Relaxed structures: Fm-3m Mg2Sn(111) on Pnma PbBi2S4(001)

5 cells of Mg2Sn(111) on 2 of PbBi2S4(001), with [1-21] along [010]; the film is strained by −1.1% and −1.3% in the plane and +0.7% along its normal. The learned potential PET-MAD placed the film on the substrate, for up to three pairs of terminations. DFT then relaxed up to 6 Å on each side of the interface, with the rest of the substrate held and the rest of the film rigid, and the same atoms of each slab alone.

The interface (32 Bi, 60 Mg, 16 Pb, 64 S and 30 Sn atoms), relaxed in r2SCAN+rVV10:
202
Lattice="-8.1635 0 0 -4.0817 -11.7526 0 0 0 64.8" pbc="T T F"
S -7.143 -0.302 6.74
S -3.061 -0.302 6.74
S -9.183 -8.632 6.992
S -5.101 -8.632 6.992
Pb -7.14 -2.85 7.945
Pb -3.058 -2.85 7.945
Bi -9.183 -10.957 8.141
Bi -5.101 -10.957 8.141
Bi -7.138 -7.422 8.502
Bi -3.056 -7.422 8.502
S -9.186 -5.32 8.454
S -5.104 -5.32 8.454
S -5.102 -2.029 9.701
S -1.02 -2.029 9.701
S -11.227 -9.793 10.073
S -7.145 -9.793 10.073
Bi -9.181 -4.775 11.113
Bi -5.099 -4.775 11.113
S -7.141 -6.539 11.216
S -3.06 -6.539 11.216
Bi -7.144 -0.81 11.531
Bi -3.062 -0.81 11.531
Pb -9.184 -8.84 12.079
Pb -5.102 -8.84 12.079
S -7.143 -3.078 12.771
S -3.061 -3.078 12.771
S -9.184 -11.547 12.963
S -5.102 -11.547 12.963
S -9.184 -5.671 14.03
S -5.102 -5.671 14.03
S -11.225 -8.954 14.222
S -7.143 -8.954 14.222
Pb -9.184 -2.964 14.915
Pb -5.102 -2.964 14.915
Bi -7.143 -6.668 15.548
Bi -3.061 -6.668 15.548
Bi -9.184 -10.552 15.712
Bi -5.102 -10.552 15.712
S -7.143 -0.627 15.801
S -3.061 -0.627 15.801
S -7.143 -3.942 16.949
S -3.061 -3.942 16.949
S -9.184 -7.811 17.307
S -5.102 -7.811 17.307
S -9.184 -11.126 18.456
S -5.102 -11.126 18.456
Bi -7.143 -1.201 18.544
Bi -3.061 -1.201 18.544
Bi -9.184 -5.085 18.708
Bi -5.102 -5.085 18.708
Pb -7.143 -8.789 19.341
Pb -3.061 -8.789 19.341
S -5.102 -2.798 20.035
S -1.02 -2.798 20.035
S -7.143 -6.081 20.226
S -3.061 -6.081 20.226
S -7.143 -0.205 21.293
S -3.061 -0.205 21.293
S -9.184 -8.674 21.485
S -5.102 -8.674 21.485
Pb -7.143 -2.912 22.178
Pb -3.061 -2.912 22.178
Bi -9.184 -10.961 22.811
Bi -5.102 -10.961 22.811
Bi -7.143 -7.077 22.975
Bi -3.061 -7.077 22.975
S -9.184 -5.25 23.064
S -5.102 -5.25 23.064
S -5.102 -1.934 24.212
S -1.02 -1.934 24.212
S -11.225 -9.818 24.57
S -7.143 -9.818 24.57
S -7.143 -6.503 25.719
S -3.061 -6.503 25.719
Bi -9.184 -4.675 25.807
Bi -5.102 -4.675 25.807
Bi -7.143 -0.791 25.971
Bi -3.061 -0.791 25.971
Pb -9.184 -8.84 26.605
Pb -5.102 -8.84 26.605
S -7.143 -3.078 27.297
S -3.061 -3.078 27.297
S -9.184 -11.547 27.489
S -5.102 -11.547 27.489
S -9.184 -5.671 28.556
S -5.102 -5.671 28.556
S -11.225 -8.954 28.748
S -7.143 -8.954 28.748
Pb -9.184 -2.964 29.441
Pb -5.102 -2.964 29.441
Bi -9.172 -10.444 30.084
Bi -7.184 -6.668 30.051
Bi -3.067 -6.739 30.129
Bi -5.122 -10.565 30.445
S -7.077 -0.561 30.461
S -3.143 -0.57 30.45
S -7.027 -3.957 31.411
S -3.135 -3.889 31.461
S -9.195 -7.813 31.748
S -5.06 -7.998 31.799
S -5.167 -11.277 33.12
Bi -9.202 -5.292 33.087
Bi -5.176 -5.125 33.066
Bi -3.142 -1.473 33.118
Bi -7.191 -1.333 33.111
S -9.327 -11.302 33.889
Pb -3.574 -8.912 34.048
Pb -7.061 -8.853 34.292
S -1.106 -2.778 34.414
S -5.176 -3.03 34.519
S -2.876 -6.167 34.711
S -7.233 -6.127 34.712
Mg -9.361 -11.322 36.384
Mg -9.284 -6.332 36.535
Mg -5.323 -4.117 36.735
Mg -1.202 -1.883 36.702
Mg -5.219 -8.757 36.81
Sn -8.018 -8.864 37.533
Sn -12.04 -11.205 37.563
Sn -3.882 -1.748 37.736
Sn -3.908 -6.455 37.847
Sn -7.973 -4.117 37.862
Mg -6.589 -11.187 38.639
Mg -10.675 -8.856 38.628
Mg -6.645 -6.499 38.706
Mg -2.524 -4.119 38.717
Mg -6.58 -1.756 38.695
Mg -3.9 -11.172 40.55
Mg -7.978 -8.84 40.569
Mg -3.895 -1.747 40.612
Mg -3.905 -6.471 40.696
Mg -7.981 -4.109 40.68
Sn -6.613 -11.168 41.657
Sn -10.695 -8.818 41.657
Sn -6.613 -6.467 41.657
Sn -2.532 -4.117 41.657
Sn -6.613 -1.766 41.657
Mg -9.336 -11.168 42.644
Mg -5.254 -8.818 42.644
Mg -9.336 -6.467 42.644
Mg -5.254 -4.116 42.644
Mg -1.172 -1.766 42.644
Mg -6.614 -11.168 44.584
Mg -10.696 -8.817 44.584
Mg -6.614 -6.467 44.584
Mg -2.533 -4.116 44.584
Mg -6.614 -1.766 44.584
Sn -9.335 -11.168 45.573
Sn -5.253 -8.818 45.573
Sn -9.335 -6.467 45.573
Sn -5.253 -4.117 45.573
Sn -1.171 -1.766 45.573
Mg -3.894 -11.168 46.56
Mg -7.975 -8.818 46.56
Mg -3.894 -6.467 46.56
Mg -7.975 -4.116 46.56
Mg -3.894 -1.766 46.56
Mg -9.336 -11.168 48.5
Mg -5.254 -8.817 48.5
Mg -9.336 -6.467 48.5
Mg -5.254 -4.116 48.5
Mg -1.172 -1.766 48.5
Sn -3.892 -11.168 49.489
Sn -7.974 -8.818 49.489
Sn -3.892 -6.467 49.489
Sn -7.974 -4.117 49.489
Sn -3.892 -1.766 49.489
Mg -6.615 -11.168 50.476
Mg -10.697 -8.818 50.476
Mg -6.615 -6.467 50.476
Mg -2.533 -4.116 50.476
Mg -6.615 -1.766 50.476
Mg -3.893 -11.168 52.416
Mg -7.975 -8.817 52.416
Mg -3.893 -6.467 52.416
Mg -7.975 -4.116 52.416
Mg -3.893 -1.766 52.416
Sn -6.613 -11.168 53.405
Sn -10.695 -8.818 53.405
Sn -6.613 -6.467 53.405
Sn -2.532 -4.117 53.405
Sn -6.613 -1.766 53.405
Mg -9.333 -11.169 54.417
Mg -5.251 -8.819 54.417
Mg -9.333 -6.468 54.417
Mg -5.251 -4.117 54.417
Mg -1.169 -1.767 54.417
Mg -6.611 -11.171 56.297
Mg -10.693 -8.82 56.297
Mg -6.612 -6.47 56.297
Mg -2.53 -4.119 56.297
Mg -6.612 -1.769 56.297
Sn -9.335 -11.172 57.39
Sn -5.253 -8.821 57.39
Sn -9.335 -6.471 57.39
Sn -5.253 -4.12 57.39
Sn -1.172 -1.77 57.39
Mg -3.891 -11.171 58.076
Mg -7.973 -8.82 58.076
Mg -3.891 -6.47 58.076
Mg -7.973 -4.119 58.076
Mg -3.891 -1.769 58.076

The strained slab of Fm-3m Mg2Sn(111) alone (60 Mg and 30 Sn atoms), relaxed in r2SCAN+rVV10:
90
Lattice="-8.1635 0 0 -4.0817 -11.7526 0 0 0 34.56" pbc="T T F"
Mg -9.352 -11.177 6.732
Mg -5.269 -8.826 6.734
Mg -9.352 -6.474 6.733
Mg -5.27 -4.124 6.733
Mg -1.188 -1.774 6.733
Sn -3.908 -11.177 7.424
Sn -7.99 -8.826 7.424
Sn -3.908 -6.476 7.424
Sn -7.99 -4.126 7.424
Sn -3.909 -1.775 7.424
Mg -6.627 -11.179 8.514
Mg -10.707 -8.828 8.514
Mg -6.627 -6.477 8.514
Mg -2.545 -4.127 8.514
Mg -6.626 -1.776 8.514
Mg -3.903 -11.176 10.391
Mg -7.984 -8.826 10.391
Mg -3.903 -6.476 10.391
Mg -7.984 -4.125 10.391
Mg -3.903 -1.774 10.391
Sn -6.624 -11.176 11.409
Sn -10.706 -8.825 11.409
Sn -6.624 -6.475 11.409
Sn -2.543 -4.124 11.409
Sn -6.624 -1.774 11.409
Mg -9.347 -11.175 12.395
Mg -5.265 -8.825 12.395
Mg -9.347 -6.474 12.395
Mg -5.265 -4.124 12.395
Mg -1.183 -1.773 12.395
Mg -6.625 -11.175 14.335
Mg -10.707 -8.825 14.335
Mg -6.625 -6.474 14.335
Mg -2.544 -4.123 14.335
Mg -6.625 -1.773 14.335
Sn -9.345 -11.176 15.325
Sn -5.264 -8.825 15.325
Sn -9.345 -6.475 15.325
Sn -5.264 -4.124 15.325
Sn -1.182 -1.774 15.325
Mg -3.904 -11.175 16.311
Mg -7.986 -8.825 16.311
Mg -3.905 -6.474 16.311
Mg -7.986 -4.124 16.311
Mg -3.904 -1.773 16.311
Mg -9.346 -11.175 18.252
Mg -5.265 -8.825 18.252
Mg -9.347 -6.474 18.252
Mg -5.265 -4.123 18.252
Mg -1.183 -1.773 18.252
Sn -3.903 -11.176 19.241
Sn -7.985 -8.825 19.241
Sn -3.903 -6.475 19.241
Sn -7.985 -4.124 19.241
Sn -3.903 -1.774 19.241
Mg -6.626 -11.175 20.227
Mg -10.707 -8.825 20.227
Mg -6.626 -6.474 20.227
Mg -2.544 -4.124 20.227
Mg -6.626 -1.773 20.227
Mg -3.904 -11.175 22.168
Mg -7.986 -8.825 22.168
Mg -3.904 -6.474 22.168
Mg -7.986 -4.123 22.168
Mg -3.904 -1.773 22.168
Sn -6.624 -11.176 23.157
Sn -10.706 -8.825 23.157
Sn -6.624 -6.475 23.157
Sn -2.543 -4.124 23.157
Sn -6.624 -1.774 23.157
Mg -9.344 -11.176 24.169
Mg -5.262 -8.826 24.169
Mg -9.344 -6.475 24.169
Mg -5.262 -4.125 24.169
Mg -1.18 -1.774 24.169
Mg -6.622 -11.178 26.049
Mg -10.704 -8.828 26.049
Mg -6.622 -6.477 26.049
Mg -2.541 -4.127 26.049
Mg -6.622 -1.776 26.049
Sn -9.346 -11.179 27.142
Sn -5.264 -8.829 27.142
Sn -9.346 -6.478 27.142
Sn -5.264 -4.128 27.142
Sn -1.183 -1.777 27.142
Mg -3.902 -11.178 27.828
Mg -7.984 -8.827 27.828
Mg -3.902 -6.477 27.828
Mg -7.984 -4.126 27.828
Mg -3.902 -1.776 27.828
